Relaxed structures from a DFT study of the reaction CH2* → CH* + H* (decomposition of an adsorbed fragment; the group's H moves to a surface Si atom that is two bonds from its site) bridging the two atoms of one dimer (Si and Si) on otherwise clean Si(001)-2×1

They can include metastable forms and reference structures, such as a clean host or a free molecule. Learned potentials proposed many of the starting structures, and made any amorphous part.

A slab (CH34Si112), relaxed in r2SCAN+rVV10 with the first 64 atoms held:
147
Lattice="15.3748 0 0 0 15.3748 0 0 0 22.5" pbc="T T F"
H 1.922 0.789 6
H 5.766 0.789 6
H 9.609 0.789 6
H 13.453 0.789 6
H 1.922 3.055 6
H 5.766 3.055 6
H 9.609 3.055 6
H 13.453 3.055 6
H 1.922 4.633 6
H 5.766 4.633 6
H 9.609 4.633 6
H 13.453 4.633 6
H 1.922 6.899 6
H 5.766 6.899 6
H 9.609 6.899 6
H 13.453 6.899 6
H 1.922 8.476 6
H 5.766 8.476 6
H 9.609 8.476 6
H 13.453 8.476 6
H 1.922 10.742 6
H 5.766 10.742 6
H 9.609 10.742 6
H 13.453 10.742 6
H 1.922 12.32 6
H 5.766 12.32 6
H 9.609 12.32 6
H 13.453 12.32 6
H 1.922 14.586 6
H 5.766 14.586 6
H 9.609 14.586 6
H 13.453 14.586 6
Si 1.922 1.922 6.968
Si 5.766 1.922 6.968
Si 9.609 1.922 6.968
Si 13.453 1.922 6.968
Si 1.922 5.766 6.968
Si 5.766 5.766 6.968
Si 9.609 5.766 6.968
Si 13.453 5.766 6.968
Si 1.922 9.609 6.968
Si 5.766 9.609 6.968
Si 9.609 9.609 6.968
Si 13.453 9.609 6.968
Si 1.922 13.453 6.968
Si 5.766 13.453 6.968
Si 9.609 13.453 6.968
Si 13.453 13.453 6.968
Si 0 1.922 8.327
Si 3.844 1.922 8.327
Si 7.687 1.922 8.327
Si 11.531 1.922 8.327
Si 0 5.766 8.327
Si 3.844 5.766 8.327
Si 7.687 5.766 8.327
Si 11.531 5.766 8.327
Si 0 9.609 8.327
Si 3.844 9.609 8.327
Si 7.687 9.609 8.327
Si 11.531 9.609 8.327
Si 0 13.453 8.327
Si 3.844 13.453 8.327
Si 7.687 13.453 8.327
Si 11.531 13.453 8.327
Si 3.862 0 9.688
Si 7.626 0 9.684
Si 11.547 0 9.686
Si 15.312 0 9.681
Si 3.903 3.842 9.679
Si 7.667 3.839 9.677
Si 11.593 3.842 9.68
Si 15.356 3.843 9.684
Si 3.863 7.687 9.689
Si 7.641 7.687 9.69
Si 11.548 7.687 9.69
Si 15.307 7.687 9.686
Si 3.903 11.533 9.679
Si 7.667 11.535 9.677
Si 11.593 11.533 9.68
Si 15.356 11.532 9.684
Si 1.891 0 10.941
Si 9.579 0 10.947
Si 1.951 3.844 10.939
Si 9.633 3.839 10.928
Si 1.89 7.687 10.942
Si 1.951 11.531 10.939
Si 9.632 11.537 10.928
Si 9.59 7.687 10.968
Si 5.741 0 11.146
Si 13.426 0 11.14
Si 5.791 3.835 11.131
Si 13.479 3.846 11.14
Si 5.749 7.687 11.142
Si 5.791 11.539 11.131
Si 13.479 11.529 11.14
Si 13.422 7.687 11.153
Si 1.924 1.923 12.266
Si 9.617 1.925 12.265
Si 9.644 5.744 12.265
Si 1.92 5.764 12.268
Si 1.92 9.611 12.267
Si 9.644 9.631 12.264
Si 9.617 13.45 12.266
Si 1.924 13.452 12.267
Si 13.457 1.922 12.546
Si 5.752 5.753 12.537
Si 5.751 9.621 12.538
Si 13.457 13.453 12.546
Si 5.77 1.923 12.555
Si 13.443 5.756 12.559
Si 13.443 9.618 12.559
Si 5.77 13.451 12.555
Si 0.108 1.816 13.801
Si 7.803 1.803 13.808
Si 3.738 2.031 13.803
Si 11.433 2.027 13.804
Si 3.734 5.655 13.804
Si 11.409 5.657 13.807
Si 7.793 5.753 13.767
Si 0.102 5.87 13.802
Si 0.102 9.503 13.803
Si 7.793 9.62 13.766
Si 3.734 9.722 13.804
Si 11.408 9.718 13.806
Si 3.739 13.345 13.804
Si 11.434 13.35 13.804
Si 0.108 13.557 13.802
Si 7.803 13.571 13.809
Si 2.853 0 14.534
Si 10.544 0.001 14.532
Si 0.992 3.845 14.537
Si 2.855 7.688 14.534
Si 0.992 11.528 14.538
Si 8.748 3.787 14.561
Si 8.747 11.586 14.56
Si 8.504 7.687 14.843
Si 10.869 7.688 14.842
Si 0.63 -0.001 15.258
Si 8.323 0 15.27
Si 3.217 3.842 15.267
Si 10.962 3.833 15.282
Si 0.632 7.686 15.257
Si 3.218 11.534 15.268
Si 10.961 11.542 15.279
C 9.677 7.688 16.336
H 9.67 6.786 16.947
H 9.67 8.588 16.948

A slab (CH34Si112), relaxed in r2SCAN+rVV10 with the first 64 atoms held:
147
Lattice="15.3748 0 0 0 15.3748 0 0 0 22.5" pbc="T T F"
H 1.922 0.789 6
H 5.766 0.789 6
H 9.609 0.789 6
H 13.453 0.789 6
H 1.922 3.055 6
H 5.766 3.055 6
H 9.609 3.055 6
H 13.453 3.055 6
H 1.922 4.633 6
H 5.766 4.633 6
H 9.609 4.633 6
H 13.453 4.633 6
H 1.922 6.899 6
H 5.766 6.899 6
H 9.609 6.899 6
H 13.453 6.899 6
H 1.922 8.476 6
H 5.766 8.476 6
H 9.609 8.476 6
H 13.453 8.476 6
H 1.922 10.742 6
H 5.766 10.742 6
H 9.609 10.742 6
H 13.453 10.742 6
H 1.922 12.32 6
H 5.766 12.32 6
H 9.609 12.32 6
H 13.453 12.32 6
H 1.922 14.586 6
H 5.766 14.586 6
H 9.609 14.586 6
H 13.453 14.586 6
Si 1.922 1.922 6.968
Si 5.766 1.922 6.968
Si 9.609 1.922 6.968
Si 13.453 1.922 6.968
Si 1.922 5.766 6.968
Si 5.766 5.766 6.968
Si 9.609 5.766 6.968
Si 13.453 5.766 6.968
Si 1.922 9.609 6.968
Si 5.766 9.609 6.968
Si 9.609 9.609 6.968
Si 13.453 9.609 6.968
Si 1.922 13.453 6.968
Si 5.766 13.453 6.968
Si 9.609 13.453 6.968
Si 13.453 13.453 6.968
Si 0 1.922 8.327
Si 3.844 1.922 8.327
Si 7.687 1.922 8.327
Si 11.531 1.922 8.327
Si 0 5.766 8.327
Si 3.844 5.766 8.327
Si 7.687 5.766 8.327
Si 11.531 5.766 8.327
Si 0 9.609 8.327
Si 3.844 9.609 8.327
Si 7.687 9.609 8.327
Si 11.531 9.609 8.327
Si 0 13.453 8.327
Si 3.844 13.453 8.327
Si 7.687 13.453 8.327
Si 11.531 13.453 8.327
Si 3.907 0 9.681
Si 7.672 0 9.686
Si 11.593 0 9.684
Si 15.357 0 9.687
Si 3.863 3.843 9.684
Si 7.626 3.842 9.681
Si 11.551 3.839 9.678
Si 15.315 3.842 9.679
Si 3.911 7.687 9.686
Si 7.671 7.687 9.689
Si 11.577 7.687 9.69
Si 15.356 7.687 9.689
Si 3.864 11.532 9.684
Si 7.627 11.533 9.681
Si 11.552 11.535 9.678
Si 15.316 11.533 9.679
Si 1.953 -0.001 10.94
Si 1.894 3.843 10.938
Si 9.586 3.835 10.931
Si 1.954 7.687 10.941
Si 1.893 11.531 10.939
Si 9.587 11.535 10.93
Si 9.64 15.373 10.947
Si 9.629 7.686 10.967
Si 5.793 0.001 11.14
Si 13.479 0.001 11.146
Si 5.739 3.846 11.142
Si 13.428 3.836 11.132
Si 13.47 7.688 11.142
Si 5.74 11.53 11.141
Si 13.428 11.54 11.132
Si 5.797 7.688 11.153
Si 1.919 1.922 12.266
Si 9.603 1.921 12.271
Si 9.576 5.743 12.265
Si 1.925 5.764 12.267
Si 1.925 9.61 12.267
Si 9.577 9.629 12.265
Si 9.605 13.448 12.268
Si 1.921 13.452 12.268
Si 5.761 1.922 12.547
Si 13.468 5.754 12.538
Si 13.467 9.622 12.538
Si 5.763 13.454 12.547
Si 13.45 1.923 12.555
Si 5.776 5.758 12.561
Si 5.777 9.618 12.56
Si 13.45 13.453 12.556
Si 3.733 1.818 13.802
Si 11.418 1.802 13.811
Si 0.107 2.031 13.804
Si 7.785 2.027 13.808
Si 0.112 5.652 13.803
Si 7.813 5.658 13.807
Si 11.426 5.756 13.767
Si 3.74 5.875 13.804
Si 3.741 9.506 13.802
Si 11.425 9.623 13.768
Si 0.112 9.722 13.804
Si 7.813 9.72 13.807
Si 0.106 13.344 13.805
Si 7.788 13.351 13.803
Si 3.736 13.562 13.804
Si 11.417 13.577 13.811
Si 0.992 -0.001 14.539
Si 8.679 0.003 14.534
Si 2.849 3.848 14.539
Si 0.992 7.688 14.533
Si 2.852 11.532 14.54
Si 10.475 3.788 14.562
Si 10.475 11.592 14.563
Si 8.351 7.689 14.845
Si 10.717 7.689 14.847
Si 3.214 0.003 15.261
Si 10.899 0.002 15.276
Si 0.626 3.841 15.266
Si 8.263 3.835 15.279
Si 3.212 7.691 15.258
Si 0.627 11.532 15.269
Si 8.264 11.544 15.279
C 9.544 7.687 16.34
H 9.549 6.784 16.948
H 9.548 8.586 16.953

A slab (CH34Si112), relaxed in r2SCAN+rVV10 with the first 64 atoms held:
147
Lattice="15.3748 0 0 0 15.3748 0 0 0 25" pbc="T T F"
H 1.922 0.789 6
H 5.766 0.789 6
H 9.609 0.789 6
H 13.453 0.789 6
H 1.922 3.055 6
H 5.766 3.055 6
H 9.609 3.055 6
H 13.453 3.055 6
H 1.922 4.633 6
H 5.766 4.633 6
H 9.609 4.633 6
H 13.453 4.633 6
H 1.922 6.899 6
H 5.766 6.899 6
H 9.609 6.899 6
H 13.453 6.899 6
H 1.922 8.476 6
H 5.766 8.476 6
H 9.609 8.476 6
H 13.453 8.476 6
H 1.922 10.742 6
H 5.766 10.742 6
H 9.609 10.742 6
H 13.453 10.742 6
H 1.922 12.32 6
H 5.766 12.32 6
H 9.609 12.32 6
H 13.453 12.32 6
H 1.922 14.586 6
H 5.766 14.586 6
H 9.609 14.586 6
H 13.453 14.586 6
Si 1.922 1.922 6.968
Si 5.766 1.922 6.968
Si 9.609 1.922 6.968
Si 13.453 1.922 6.968
Si 1.922 5.766 6.968
Si 5.766 5.766 6.968
Si 9.609 5.766 6.968
Si 13.453 5.766 6.968
Si 1.922 9.609 6.968
Si 5.766 9.609 6.968
Si 9.609 9.609 6.968
Si 13.453 9.609 6.968
Si 1.922 13.453 6.968
Si 5.766 13.453 6.968
Si 9.609 13.453 6.968
Si 13.453 13.453 6.968
Si 0 1.922 8.327
Si 3.844 1.922 8.327
Si 7.687 1.922 8.327
Si 11.531 1.922 8.327
Si 0 5.766 8.327
Si 3.844 5.766 8.327
Si 7.687 5.766 8.327
Si 11.531 5.766 8.327
Si 0 9.609 8.327
Si 3.844 9.609 8.327
Si 7.687 9.609 8.327
Si 11.531 9.609 8.327
Si 0 13.453 8.327
Si 3.844 13.453 8.327
Si 7.687 13.453 8.327
Si 11.531 13.453 8.327
Si 3.862 0 9.687
Si 7.625 0 9.684
Si 11.547 0 9.686
Si 15.313 0 9.682
Si 3.904 3.842 9.678
Si 7.667 3.84 9.677
Si 11.593 3.842 9.68
Si 15.356 3.843 9.684
Si 3.863 7.687 9.689
Si 7.641 7.687 9.69
Si 11.547 7.687 9.69
Si 15.307 7.687 9.686
Si 3.904 11.533 9.679
Si 7.667 11.535 9.677
Si 11.593 11.533 9.681
Si 15.356 11.532 9.685
Si 1.892 0 10.942
Si 9.579 0 10.945
Si 1.951 3.844 10.938
Si 9.632 3.838 10.929
Si 1.89 7.687 10.942
Si 1.952 11.531 10.939
Si 9.632 11.537 10.929
Si 9.589 7.687 10.968
Si 5.741 0 11.146
Si 13.426 0 11.14
Si 5.791 3.835 11.13
Si 13.479 3.845 11.141
Si 5.749 7.687 11.141
Si 5.791 11.54 11.13
Si 13.479 11.529 11.141
Si 13.422 7.687 11.154
Si 1.924 1.924 12.266
Si 9.618 1.923 12.266
Si 9.644 5.743 12.266
Si 1.92 5.764 12.267
Si 1.921 9.61 12.268
Si 9.644 9.631 12.265
Si 1.925 13.452 12.268
Si 9.618 13.451 12.266
Si 13.457 1.921 12.547
Si 5.751 5.753 12.536
Si 5.752 9.621 12.537
Si 13.457 13.454 12.547
Si 5.771 1.923 12.555
Si 13.443 5.756 12.56
Si 13.443 9.618 12.561
Si 5.771 13.45 12.554
Si 0.111 1.817 13.803
Si 7.803 1.8 13.806
Si 3.74 2.033 13.802
Si 11.432 2.025 13.806
Si 3.734 5.654 13.803
Si 11.408 5.658 13.809
Si 7.791 5.753 13.767
Si 0.104 5.87 13.803
Si 0.103 9.502 13.804
Si 7.793 9.62 13.766
Si 3.734 9.722 13.804
Si 11.408 9.718 13.807
Si 3.742 13.344 13.803
Si 11.433 13.351 13.806
Si 0.11 13.556 13.803
Si 7.803 13.574 13.807
Si 2.858 0.001 14.531
Si 10.54 0.001 14.538
Si 0.995 3.846 14.541
Si 2.856 7.688 14.534
Si 0.994 11.528 14.539
Si 8.745 3.786 14.558
Si 8.745 11.587 14.559
Si 8.504 7.686 14.842
Si 10.868 7.688 14.844
Si 0.638 -0.001 15.255
Si 8.316 0 15.275
Si 3.221 3.843 15.269
Si 10.957 3.833 15.281
Si 0.633 7.686 15.259
Si 3.219 11.533 15.267
Si 10.957 11.543 15.278
C 9.674 7.687 16.338
H 9.668 6.786 16.949
H 9.666 8.589 16.949

A slab (CH34Si112), relaxed in r2SCAN+rVV10 with the first 64 atoms held:
147
Lattice="15.3748 0 0 0 15.3748 0 0 0 25" pbc="T T F"
H 1.922 0.789 6
H 5.766 0.789 6
H 9.609 0.789 6
H 13.453 0.789 6
H 1.922 3.055 6
H 5.766 3.055 6
H 9.609 3.055 6
H 13.453 3.055 6
H 1.922 4.633 6
H 5.766 4.633 6
H 9.609 4.633 6
H 13.453 4.633 6
H 1.922 6.899 6
H 5.766 6.899 6
H 9.609 6.899 6
H 13.453 6.899 6
H 1.922 8.476 6
H 5.766 8.476 6
H 9.609 8.476 6
H 13.453 8.476 6
H 1.922 10.742 6
H 5.766 10.742 6
H 9.609 10.742 6
H 13.453 10.742 6
H 1.922 12.32 6
H 5.766 12.32 6
H 9.609 12.32 6
H 13.453 12.32 6
H 1.922 14.586 6
H 5.766 14.586 6
H 9.609 14.586 6
H 13.453 14.586 6
Si 1.922 1.922 6.968
Si 5.766 1.922 6.968
Si 9.609 1.922 6.968
Si 13.453 1.922 6.968
Si 1.922 5.766 6.968
Si 5.766 5.766 6.968
Si 9.609 5.766 6.968
Si 13.453 5.766 6.968
Si 1.922 9.609 6.968
Si 5.766 9.609 6.968
Si 9.609 9.609 6.968
Si 13.453 9.609 6.968
Si 1.922 13.453 6.968
Si 5.766 13.453 6.968
Si 9.609 13.453 6.968
Si 13.453 13.453 6.968
Si 0 1.922 8.327
Si 3.844 1.922 8.327
Si 7.687 1.922 8.327
Si 11.531 1.922 8.327
Si 0 5.766 8.327
Si 3.844 5.766 8.327
Si 7.687 5.766 8.327
Si 11.531 5.766 8.327
Si 0 9.609 8.327
Si 3.844 9.609 8.327
Si 7.687 9.609 8.327
Si 11.531 9.609 8.327
Si 0 13.453 8.327
Si 3.844 13.453 8.327
Si 7.687 13.453 8.327
Si 11.531 13.453 8.327
Si 3.872 -0.001 9.695
Si 7.651 0 9.701
Si 11.542 0.001 9.694
Si 15.31 0.002 9.685
Si 3.891 3.843 9.67
Si 7.663 3.847 9.671
Si 11.587 3.846 9.678
Si 15.351 3.843 9.682
Si 3.869 7.688 9.685
Si 7.644 7.69 9.69
Si 11.558 7.688 9.678
Si 15.323 7.685 9.674
Si 3.891 11.536 9.667
Si 7.668 11.521 9.69
Si 11.564 11.521 9.698
Si 15.356 11.536 9.677
Si 1.892 0 10.94
Si 1.945 3.842 10.936
Si 9.624 3.833 10.927
Si 1.899 7.689 10.937
Si 1.947 11.539 10.936
Si 9.605 7.7 10.956
Si 9.612 11.49 10.994
Si 9.596 15.353 10.995
Si 13.424 0.007 11.146
Si 5.776 3.841 11.109
Si 13.475 3.84 11.137
Si 5.752 7.704 11.141
Si 13.439 7.689 11.124
Si 5.767 11.553 11.11
Si 13.477 11.555 11.119
Si 5.758 15.366 11.157
Si 9.648 5.765 12.234
Si 1.918 1.924 12.265
Si 9.642 1.933 12.288
Si 1.921 5.765 12.259
Si 1.924 9.614 12.257
Si 9.595 13.419 12.311
Si 1.922 13.455 12.272
Si 9.597 9.552 12.36
Si 5.742 1.94 12.536
Si 5.733 5.755 12.511
Si 13.457 5.766 12.532
Si 5.739 9.649 12.517
Si 13.493 9.63 12.493
Si 13.444 1.932 12.563
Si 5.78 13.44 12.566
Si 13.448 13.459 12.554
Si 7.783 5.745 13.718
Si 0.103 1.819 13.803
Si 7.767 1.917 13.787
Si 3.727 2.037 13.803
Si 11.421 2.046 13.829
Si 11.423 5.641 13.783
Si 3.729 5.656 13.801
Si 0.106 5.872 13.793
Si 0.114 9.515 13.783
Si 3.732 9.738 13.794
Si 11.51 9.701 13.774
Si 7.717 9.792 13.809
Si 3.742 13.342 13.801
Si 7.802 13.299 13.828
Si 11.416 13.4 13.797
Si 0.101 13.567 13.802
Si 0.991 3.845 14.535
Si 2.858 7.7 14.518
Si 0.989 11.543 14.535
Si 2.86 15.372 14.532
Si 8.797 3.835 14.581
Si 10.745 0.025 14.773
Si 8.21 7.743 14.827
Si 11 7.685 14.82
Si 8.512 15.325 14.753
Si 10.711 11.526 15.049
Si 0.632 7.695 15.239
Si 0.636 0.005 15.256
Si 3.216 3.848 15.272
Si 11.009 3.867 15.319
Si 3.212 11.538 15.269
Si 8.293 11.522 15.313
C 9.614 7.978 15.898
H 9.608 8.973 16.355
H 11.385 11.499 16.382

A slab (CH34Si112), relaxed in r2SCAN+rVV10 with the first 64 atoms held:
147
Lattice="15.3748 0 0 0 15.3748 0 0 0 25" pbc="T T F"
H 1.922 0.789 6
H 5.766 0.789 6
H 9.609 0.789 6
H 13.453 0.789 6
H 1.922 3.055 6
H 5.766 3.055 6
H 9.609 3.055 6
H 13.453 3.055 6
H 1.922 4.633 6
H 5.766 4.633 6
H 9.609 4.633 6
H 13.453 4.633 6
H 1.922 6.899 6
H 5.766 6.899 6
H 9.609 6.899 6
H 13.453 6.899 6
H 1.922 8.476 6
H 5.766 8.476 6
H 9.609 8.476 6
H 13.453 8.476 6
H 1.922 10.742 6
H 5.766 10.742 6
H 9.609 10.742 6
H 13.453 10.742 6
H 1.922 12.32 6
H 5.766 12.32 6
H 9.609 12.32 6
H 13.453 12.32 6
H 1.922 14.586 6
H 5.766 14.586 6
H 9.609 14.586 6
H 13.453 14.586 6
Si 1.922 1.922 6.968
Si 5.766 1.922 6.968
Si 9.609 1.922 6.968
Si 13.453 1.922 6.968
Si 1.922 5.766 6.968
Si 5.766 5.766 6.968
Si 9.609 5.766 6.968
Si 13.453 5.766 6.968
Si 1.922 9.609 6.968
Si 5.766 9.609 6.968
Si 9.609 9.609 6.968
Si 13.453 9.609 6.968
Si 1.922 13.453 6.968
Si 5.766 13.453 6.968
Si 9.609 13.453 6.968
Si 13.453 13.453 6.968
Si 0 1.922 8.327
Si 3.844 1.922 8.327
Si 7.687 1.922 8.327
Si 11.531 1.922 8.327
Si 0 5.766 8.327
Si 3.844 5.766 8.327
Si 7.687 5.766 8.327
Si 11.531 5.766 8.327
Si 0 9.609 8.327
Si 3.844 9.609 8.327
Si 7.687 9.609 8.327
Si 11.531 9.609 8.327
Si 0 13.453 8.327
Si 3.844 13.453 8.327
Si 7.687 13.453 8.327
Si 11.531 13.453 8.327
Si 3.87 -0.001 9.693
Si 7.645 -0.001 9.697
Si 11.546 0.002 9.691
Si 15.311 0.002 9.683
Si 3.892 3.843 9.67
Si 7.665 3.845 9.676
Si 11.586 3.845 9.682
Si 15.351 3.843 9.682
Si 3.869 7.688 9.685
Si 7.643 7.69 9.689
Si 11.558 7.688 9.678
Si 15.323 7.685 9.674
Si 3.892 11.536 9.667
Si 7.669 11.522 9.693
Si 11.563 11.523 9.701
Si 15.357 11.536 9.677
Si 1.892 0 10.94
Si 1.945 3.843 10.936
Si 9.625 3.83 10.941
Si 1.899 7.69 10.936
Si 1.948 11.539 10.937
Si 9.605 7.702 10.954
Si 9.612 11.495 11.002
Si 9.594 15.352 10.979
Si 13.427 0.007 11.143
Si 5.776 3.84 11.111
Si 13.475 3.839 11.139
Si 5.752 7.705 11.141
Si 13.439 7.689 11.123
Si 5.767 11.553 11.111
Si 13.478 11.555 11.118
Si 5.754 15.366 11.154
Si 9.643 5.77 12.24
Si 1.919 1.924 12.265
Si 9.642 1.92 12.286
Si 1.92 5.766 12.259
Si 1.924 9.614 12.256
Si 9.593 13.431 12.306
Si 1.922 13.456 12.272
Si 9.597 9.553 12.364
Si 5.744 1.936 12.534
Si 5.733 5.756 12.51
Si 13.458 5.767 12.532
Si 5.741 9.649 12.518
Si 13.493 9.63 12.493
Si 13.447 13.46 12.549
Si 13.446 1.927 12.562
Si 5.782 13.442 12.564
Si 7.777 5.744 13.724
Si 0.105 1.818 13.802
Si 7.77 1.892 13.782
Si 3.729 2.035 13.802
Si 11.421 2.014 13.823
Si 11.424 5.649 13.781
Si 3.728 5.657 13.8
Si 0.106 5.874 13.793
Si 0.114 9.514 13.782
Si 3.732 9.737 13.793
Si 11.511 9.706 13.777
Si 7.719 9.794 13.813
Si 3.744 13.343 13.8
Si 7.804 13.317 13.824
Si 11.416 13.415 13.789
Si 0.1 13.568 13.8
Si 0.99 3.845 14.534
Si 2.858 7.7 14.521
Si 0.989 11.543 14.532
Si 2.861 15.371 14.534
Si 8.784 3.822 14.571
Si 8.208 7.744 14.834
Si 11 7.69 14.827
Si 8.473 15.322 14.845
Si 10.777 0.016 14.854
Si 10.711 11.539 15.039
Si 0.631 7.697 15.241
Si 0.636 0.004 15.256
Si 3.215 3.847 15.267
Si 10.994 3.854 15.286
Si 3.211 11.538 15.266
Si 8.29 11.534 15.311
C 9.613 7.977 15.905
H 9.606 8.97 16.365
H 11.384 11.516 16.372

A slab (CH34Si112), relaxed in r2SCAN+rVV10 with the first 64 atoms held:
147
Lattice="15.3748 0 0 0 15.3748 0 0 0 25" pbc="T T F"
H 1.922 0.789 6
H 5.766 0.789 6
H 9.609 0.789 6
H 13.453 0.789 6
H 1.922 3.055 6
H 5.766 3.055 6
H 9.609 3.055 6
H 13.453 3.055 6
H 1.922 4.633 6
H 5.766 4.633 6
H 9.609 4.633 6
H 13.453 4.633 6
H 1.922 6.899 6
H 5.766 6.899 6
H 9.609 6.899 6
H 13.453 6.899 6
H 1.922 8.476 6
H 5.766 8.476 6
H 9.609 8.476 6
H 13.453 8.476 6
H 1.922 10.742 6
H 5.766 10.742 6
H 9.609 10.742 6
H 13.453 10.742 6
H 1.922 12.32 6
H 5.766 12.32 6
H 9.609 12.32 6
H 13.453 12.32 6
H 1.922 14.586 6
H 5.766 14.586 6
H 9.609 14.586 6
H 13.453 14.586 6
Si 1.922 1.922 6.968
Si 5.766 1.922 6.968
Si 9.609 1.922 6.968
Si 13.453 1.922 6.968
Si 1.922 5.766 6.968
Si 5.766 5.766 6.968
Si 9.609 5.766 6.968
Si 13.453 5.766 6.968
Si 1.922 9.609 6.968
Si 5.766 9.609 6.968
Si 9.609 9.609 6.968
Si 13.453 9.609 6.968
Si 1.922 13.453 6.968
Si 5.766 13.453 6.968
Si 9.609 13.453 6.968
Si 13.453 13.453 6.968
Si 0 1.922 8.327
Si 3.844 1.922 8.327
Si 7.687 1.922 8.327
Si 11.531 1.922 8.327
Si 0 5.766 8.327
Si 3.844 5.766 8.327
Si 7.687 5.766 8.327
Si 11.531 5.766 8.327
Si 0 9.609 8.327
Si 3.844 9.609 8.327
Si 7.687 9.609 8.327
Si 11.531 9.609 8.327
Si 0 13.453 8.327
Si 3.844 13.453 8.327
Si 7.687 13.453 8.327
Si 11.531 13.453 8.327
Si 3.867 0 9.691
Si 7.633 0 9.693
Si 11.541 0.002 9.69
Si 15.312 0.003 9.681
Si 3.897 3.841 9.673
Si 7.668 3.843 9.68
Si 11.592 3.845 9.681
Si 15.354 3.843 9.684
Si 3.868 7.688 9.683
Si 7.642 7.69 9.69
Si 11.557 7.688 9.679
Si 15.321 7.686 9.675
Si 3.895 11.537 9.669
Si 7.67 11.523 9.695
Si 11.568 11.521 9.698
Si 15.359 11.536 9.677
Si 1.891 0.001 10.94
Si 1.948 3.842 10.938
Si 9.634 3.829 10.938
Si 1.898 7.689 10.936
Si 1.949 11.54 10.937
Si 9.604 7.699 10.955
Si 9.619 11.489 10.998
Si 9.582 15.354 10.968
Si 13.425 0.009 11.136
Si 5.781 3.832 11.121
Si 13.478 3.841 11.14
Si 5.749 7.704 11.139
Si 13.437 7.691 11.126
Si 5.769 11.56 11.118
Si 13.48 11.555 11.118
Si 5.746 15.368 11.155
Si 9.642 5.767 12.239
Si 1.921 1.923 12.267
Si 9.615 1.919 12.287
Si 1.92 5.767 12.26
Si 1.922 9.614 12.256
Si 9.561 13.428 12.29
Si 1.921 13.458 12.273
Si 9.593 9.55 12.368
Si 5.761 1.928 12.55
Si 5.731 5.757 12.508
Si 13.456 5.768 12.535
Si 5.736 9.649 12.514
Si 13.489 9.633 12.498
Si 13.449 13.467 12.541
Si 13.448 1.924 12.559
Si 5.791 13.45 12.572
Si 7.775 5.738 13.718
Si 0.106 1.816 13.804
Si 7.782 1.812 13.817
Si 3.734 2.03 13.803
Si 11.425 2.035 13.829
Si 11.419 5.647 13.782
Si 3.728 5.659 13.801
Si 0.106 5.875 13.794
Si 0.113 9.514 13.783
Si 3.73 9.737 13.793
Si 11.506 9.712 13.783
Si 7.71 9.798 13.811
Si 3.745 13.347 13.799
Si 7.814 13.405 13.839
Si 11.41 13.41 13.772
Si 0.098 13.57 13.802
Si 10.493 0.028 14.548
Si 0.99 3.846 14.536
Si 2.857 7.701 14.523
Si 0.987 11.544 14.532
Si 2.861 15.371 14.541
Si 8.743 3.79 14.561
Si 8.197 7.741 14.832
Si 10.995 7.691 14.83
Si 10.674 11.55 15.033
Si 0.63 7.697 15.243
Si 8.278 15.328 15.186
Si 0.633 0.004 15.261
Si 3.214 3.845 15.264
Si 10.957 3.86 15.293
Si 3.209 11.541 15.263
Si 8.262 11.566 15.277
C 9.603 7.978 15.901
H 9.593 8.975 16.353
H 11.363 11.554 16.359
